Relaxed point defects in GeI2 (P-3m1)

Each is one defect in a periodic cell, named by the atoms that it adds and removes. Nearby atoms may have rearranged, and its site needn't be the most stable one. Unless it was free, the lattice is the bulk crystal's, which may come from another functional.

One interstitial H atom (Ge18HI36, charge +1), relaxed in r2SCAN+rVV10:
55
Lattice="12.6697 0 0 6.3349 10.9723 0 0 0 13.7887" pbc="T T T"
Ge 6.363 3.633 0.023
Ge 8.513 7.323 0.034
Ge 16.883 7.316 0.036
I 4.275 2.448 1.74
I 8.454 2.449 1.737
I 6.37 6.102 1.727
I 10.547 6.123 1.733
I 14.841 6.126 1.744
I 8.474 9.728 1.728
I 16.915 9.73 1.737
I 12.696 9.759 1.738
I 12.683 2.486 1.93
H 12.679 3.615 3.411
I 12.675 4.814 4.971
I 2.149 1.175 5.134
I 6.343 1.188 5.146
I 10.538 1.165 5.137
I 4.256 4.851 5.145
I 8.436 4.852 5.142
I 6.35 8.506 5.142
I 10.561 8.533 5.142
I 14.8 8.531 5.143
Ge 10.534 10.946 6.84
Ge 2.189 3.592 6.917
Ge 10.514 3.586 6.913
Ge 6.346 3.652 6.859
Ge 4.249 7.299 6.893
Ge 8.453 7.294 6.893
Ge 12.689 7.416 6.944
Ge 6.353 10.927 6.91
Ge 14.827 10.949 6.851
I 4.212 2.425 8.635
I 8.486 2.427 8.63
I 12.686 2.421 8.622
I 6.352 6.091 8.645
I 10.585 6.068 8.607
I 14.805 6.071 8.617
I 8.46 9.736 8.631
I 12.691 9.67 8.639
I 16.92 9.745 8.632
I 6.349 1.19 12.023
I 4.206 4.851 12.034
I 8.499 4.867 12.034
I 12.691 4.872 12.046
I 10.591 8.528 12.037
I 14.795 8.53 12.039
I 6.347 8.605 12.036
I 2.121 1.217 12.059
I 10.575 1.218 12.051
Ge 2.207 3.713 13.747
Ge 10.511 3.707 13.738
Ge 6.356 10.835 13.71
Ge 4.258 -0.001 13.778
Ge 12.698 7.344 13.759
Ge 14.796 10.971 13.775

One interstitial H atom (Ge18HI36, charge -1), loosely relaxed in r2SCAN+rVV10:
55
Lattice="12.6697 0 0 6.3349 10.9723 0 0 0 13.7887" pbc="T T T"
Ge 12.669 0.018 0.022
Ge 10.557 3.673 0.001
Ge 12.67 7.333 0.014
I 4.269 2.481 1.697
I 8.405 2.478 1.696
I 12.675 2.464 1.749
I 6.339 6.074 1.7
I 16.889 9.758 1.744
I 10.562 6.111 1.759
I 14.788 6.111 1.757
I 8.458 9.765 1.751
I 12.675 9.781 1.754
H 0.031 0.033 3.934
I 10.212 1.333 5.06
I 2.485 1.397 5.076
I 6.285 8.179 5.068
I 6.341 1.233 5.204
I 12.67 4.837 5.176
I 4.252 4.861 5.197
I 8.421 4.858 5.181
I 10.544 8.532 5.183
I 14.769 8.511 5.197
Ge 0.019 0.012 5.548
Ge 6.344 3.654 6.86
Ge 12.673 7.299 6.947
Ge 2.095 3.622 6.988
Ge 10.592 3.611 6.979
Ge 16.894 7.349 7.014
Ge 8.442 7.355 6.988
Ge 10.537 10.942 6.993
Ge 14.817 10.93 7.01
I 12.672 2.405 8.566
I 8.428 9.762 8.573
I 16.943 9.774 8.579
I 4.221 2.424 8.699
I 8.48 2.421 8.699
I 6.352 6.124 8.706
I 10.564 6.087 8.675
I 14.751 6.094 8.709
I 12.67 9.701 8.715
I 2.096 1.217 12.046
I 6.332 1.197 12.032
I 10.566 1.223 12.05
I 4.192 4.897 12.035
I 8.475 4.901 12.037
I 14.784 8.548 12.049
I 12.661 4.881 12.057
I 10.548 8.546 12.052
I 6.334 8.552 12.051
Ge 6.334 3.674 13.738
Ge 4.222 0.013 13.784
Ge 8.449 0.013 13.784
Ge 14.781 3.673 13.784
Ge 8.449 7.332 13.787
Ge 16.889 7.331 13.782

One interstitial H atom (Ge18HI36, atomic moments summing to 0.7 μB), loosely relaxed in r2SCAN+rVV10:
55
Lattice="12.6697 0 0 6.3349 10.9723 0 0 0 13.7887" pbc="T T T"
Ge 8.434 0.009 -0.001
Ge 10.548 3.678 0.002
Ge 12.672 7.325 0.02
I 4.265 2.469 1.721
I 8.422 2.463 1.725
I 12.676 2.488 1.732
I 6.341 6.079 1.72
I 8.49 9.742 1.732
I 16.868 9.741 1.731
I 10.562 6.105 1.766
I 14.795 6.103 1.764
I 12.675 9.779 1.768
H 0.015 -0.001 3.476
I 10.321 1.316 5.08
I 2.357 1.352 5.069
I 6.314 8.269 5.088
Ge 6.348 10.971 5.052
I 6.337 1.246 5.217
I 4.249 4.865 5.214
I 8.425 4.862 5.206
I 12.668 4.886 5.207
I 10.573 8.519 5.212
I 14.753 8.516 5.219
Ge 6.34 3.66 6.885
Ge 12.667 7.307 6.9
Ge 10.613 3.67 7.059
Ge 14.745 3.681 7.055
Ge 16.84 7.339 7.089
Ge 8.494 7.353 7.071
Ge 10.566 10.923 7.063
Ge 14.776 10.91 7.086
I 12.674 2.397 8.585
I 8.422 9.769 8.599
I 16.919 9.766 8.613
I 4.2 2.432 8.717
I 8.489 2.428 8.718
I 6.347 6.142 8.721
I 10.551 6.086 8.718
I 14.777 6.092 8.734
I 12.666 9.744 8.738
I 6.333 1.208 12.042
I 4.208 4.885 12.04
I 8.455 4.883 12.043
I 2.099 1.216 12.051
I 10.568 1.215 12.055
I 12.665 4.879 12.062
I 6.334 8.547 12.059
I 10.553 8.535 12.06
I 14.78 8.534 12.062
Ge 4.24 0.008 13.785
Ge 12.671 0.01 13.779
Ge 2.123 3.677 13.786
Ge 6.337 3.665 13.771
Ge 4.22 7.306 13.785
Ge 8.454 7.306 13.787
